Relaxed structures: Fm-3m Pt(100) on I4/mcm Hf2Ge(211)

12 cells of Pt(100) on 2 of Hf2Ge(211), with [01-1] along [1-1-1]; the film is strained by −0.5% and −4.2% in the plane and +3.4% along its normal. The learned potential PET-MAD placed the film on the substrate, for up to three pairs of terminations. DFT then relaxed up to 6 Å on each side of the interface, with the rest of the substrate held and the rest of the film rigid, and the same atoms of each slab alone.

The interface (Ge20Hf40Pt72), relaxed in r2SCAN+rVV10:
132
Lattice="5.3415 0 0 2.422 16.5838 0 0 0 38.4" pbc="T T F"
Ge 4.646 1.463 7.496
Ge 3.186 9.755 7.496
Hf 1.855 5.146 7.991
Hf 5.737 13.438 7.991
Hf 4.417 7.273 8.253
Hf 2.957 15.565 8.253
Hf 1.877 1.94 8.361
Hf 5.759 10.232 8.361
Hf 4.424 3.979 8.682
Ge 1.787 7.856 8.717
Hf 2.964 12.271 8.682
Ge 5.669 16.148 8.717
Ge 5.814 5.925 10.209
Ge 4.354 14.216 10.209
Hf 4.656 1.394 10.416
Hf 3.196 9.686 10.416
Hf 1.859 3.535 10.743
Hf 5.741 11.827 10.743
Hf 3.136 6.423 10.878
Hf 7.018 14.715 10.878
Hf 1.835 0.246 11.177
Hf 5.717 8.538 11.177
Ge 4.529 4.028 11.479
Ge 3.069 12.319 11.479
Ge 3.235 2.13 12.746
Ge 1.775 10.422 12.746
Hf 5.944 5.916 12.989
Hf 4.484 14.208 12.989
Hf 3.152 8.032 13.298
Hf 7.034 16.324 13.298
Hf 0.564 2.624 13.476
Hf 4.446 10.916 13.476
Hf 3.114 4.74 13.786
Hf 6.995 13.032 13.786
Ge 1.941 0.235 14.029
Ge 5.823 8.527 14.029
Ge 4.557 6.618 15.304
Ge 3.024 14.922 15.322
Hf 3.344 2.102 15.554
Hf 1.898 10.398 15.56
Hf 5.949 4.238 15.892
Hf 4.376 12.53 15.888
Hf 1.887 7.103 16.006
Hf 5.679 15.422 16.033
Hf 0.525 0.951 16.365
Hf 4.428 9.215 16.367
Ge 3.307 4.702 16.559
Ge 7.05 13.002 16.567
Ge 1.977 2.848 17.893
Ge 5.779 11.093 17.863
Hf 4.74 6.598 18.123
Hf 2.993 14.862 18.153
Hf 1.93 8.688 18.463
Hf 3.027 0.429 18.556
Hf 4.701 3.398 18.701
Hf 3.025 11.646 18.683
Hf 2.028 5.522 18.83
Hf 5.572 13.792 18.787
Ge 0.283 0.759 19.104
Ge 4.574 9.109 19.119
Pt 3.41 7.36 20.578
Pt 6.08 7.38 20.565
Pt 6.341 10.241 20.572
Pt 6.791 15.628 20.568
Pt 4.123 15.689 20.617
Pt 1.481 2.016 20.723
Pt 3.62 4.637 20.77
Pt 4.014 12.991 20.758
Pt 4.089 1.908 20.86
Pt 0.9 4.638 20.916
Pt 6.735 12.879 20.865
Pt 3.633 10.322 20.965
Pt 0.078 0.49 22.825
Pt 2.73 0.534 22.847
Pt 2.316 6.114 22.826
Pt 2.322 8.803 22.813
Pt 5.026 8.808 22.819
Pt 2.598 14.362 22.846
Pt 5.269 14.415 22.809
Pt 2.514 3.303 22.904
Pt 4.976 6.091 22.851
Pt 5.152 11.61 22.898
Pt 5.179 3.263 23.005
Pt 2.462 11.568 23.006
Pt 1.249 1.909 24.928
Pt 3.911 1.902 24.943
Pt 1.153 4.714 24.918
Pt 3.814 4.704 24.925
Pt 3.746 7.455 24.879
Pt 6.418 7.46 24.893
Pt 3.782 10.19 24.924
Pt 6.438 10.197 24.924
Pt 3.791 12.998 24.931
Pt 6.448 13.006 24.91
Pt 3.775 15.741 24.891
Pt 6.448 15.754 24.887
Pt 2.589 0.546 26.939
Pt 5.26 0.546 26.939
Pt 2.548 3.31 26.939
Pt 5.218 3.31 26.939
Pt 2.506 6.074 26.939
Pt 5.177 6.074 26.939
Pt 2.465 8.838 26.939
Pt 5.135 8.838 26.939
Pt 2.423 11.602 26.939
Pt 5.094 11.602 26.939
Pt 2.382 14.366 26.939
Pt 5.053 14.366 26.939
Pt 1.232 1.928 28.967
Pt 3.903 1.928 28.967
Pt 1.191 4.692 28.967
Pt 3.861 4.692 28.967
Pt 1.149 7.456 28.967
Pt 3.82 7.456 28.967
Pt 3.779 10.22 28.967
Pt 6.449 10.22 28.967
Pt 3.737 12.984 28.967
Pt 6.408 12.984 28.967
Pt 3.696 15.748 28.967
Pt 6.366 15.748 28.967
Pt 2.589 0.549 30.947
Pt 5.26 0.549 30.947
Pt 2.547 3.313 30.947
Pt 5.218 3.313 30.947
Pt 2.506 6.077 30.947
Pt 5.177 6.077 30.947
Pt 2.464 8.841 30.947
Pt 5.135 8.841 30.947
Pt 2.423 11.605 30.947
Pt 5.094 11.605 30.947
Pt 2.381 14.369 30.947
Pt 5.052 14.369 30.947

The strained slab of Fm-3m Pt(100) alone (Pt72), relaxed in r2SCAN+rVV10:
72
Lattice="5.3415 0 0 2.422 16.5838 0 0 0 23.04" pbc="T T F"
Pt 1.238 1.92 6.5
Pt 3.909 1.92 6.5
Pt 1.196 4.683 6.5
Pt 3.867 4.684 6.501
Pt 1.155 7.447 6.501
Pt 3.826 7.448 6.501
Pt 3.785 10.212 6.501
Pt 6.455 10.212 6.501
Pt 3.742 12.975 6.501
Pt 6.413 12.976 6.501
Pt 3.701 15.739 6.501
Pt 6.372 15.74 6.5
Pt 2.595 0.536 8.482
Pt 5.266 0.536 8.482
Pt 2.554 3.3 8.482
Pt 5.224 3.3 8.482
Pt 2.512 6.064 8.482
Pt 5.183 6.064 8.482
Pt 2.471 8.828 8.482
Pt 5.141 8.828 8.482
Pt 2.429 11.592 8.482
Pt 5.1 11.592 8.482
Pt 2.387 14.356 8.482
Pt 5.058 14.356 8.482
Pt 1.24 1.915 10.498
Pt 3.911 1.916 10.497
Pt 1.199 4.679 10.498
Pt 3.869 4.68 10.497
Pt 1.157 7.443 10.498
Pt 3.828 7.444 10.498
Pt 3.786 10.207 10.498
Pt 6.457 10.208 10.498
Pt 3.745 12.972 10.498
Pt 6.415 12.972 10.498
Pt 3.703 15.735 10.497
Pt 6.374 15.736 10.498
Pt 2.597 0.531 12.53
Pt 5.268 0.531 12.53
Pt 2.556 3.295 12.53
Pt 5.226 3.295 12.53
Pt 2.514 6.059 12.53
Pt 5.185 6.059 12.53
Pt 2.473 8.823 12.53
Pt 5.144 8.823 12.53
Pt 2.431 11.587 12.53
Pt 5.102 11.587 12.53
Pt 2.39 14.351 12.53
Pt 5.061 14.351 12.53
Pt 1.24 1.913 14.558
Pt 3.911 1.913 14.558
Pt 1.199 4.677 14.558
Pt 3.87 4.677 14.558
Pt 1.157 7.441 14.558
Pt 3.828 7.441 14.558
Pt 3.787 10.205 14.558
Pt 6.458 10.205 14.558
Pt 3.745 12.969 14.558
Pt 6.416 12.969 14.558
Pt 3.704 15.733 14.558
Pt 6.375 15.733 14.558
Pt 2.597 0.534 16.538
Pt 5.268 0.534 16.538
Pt 2.556 3.298 16.538
Pt 5.226 3.298 16.538
Pt 2.514 6.061 16.538
Pt 5.185 6.061 16.538
Pt 2.473 8.825 16.538
Pt 5.143 8.825 16.538
Pt 2.431 11.589 16.538
Pt 5.102 11.589 16.538
Pt 2.39 14.353 16.538
Pt 5.061 14.353 16.538
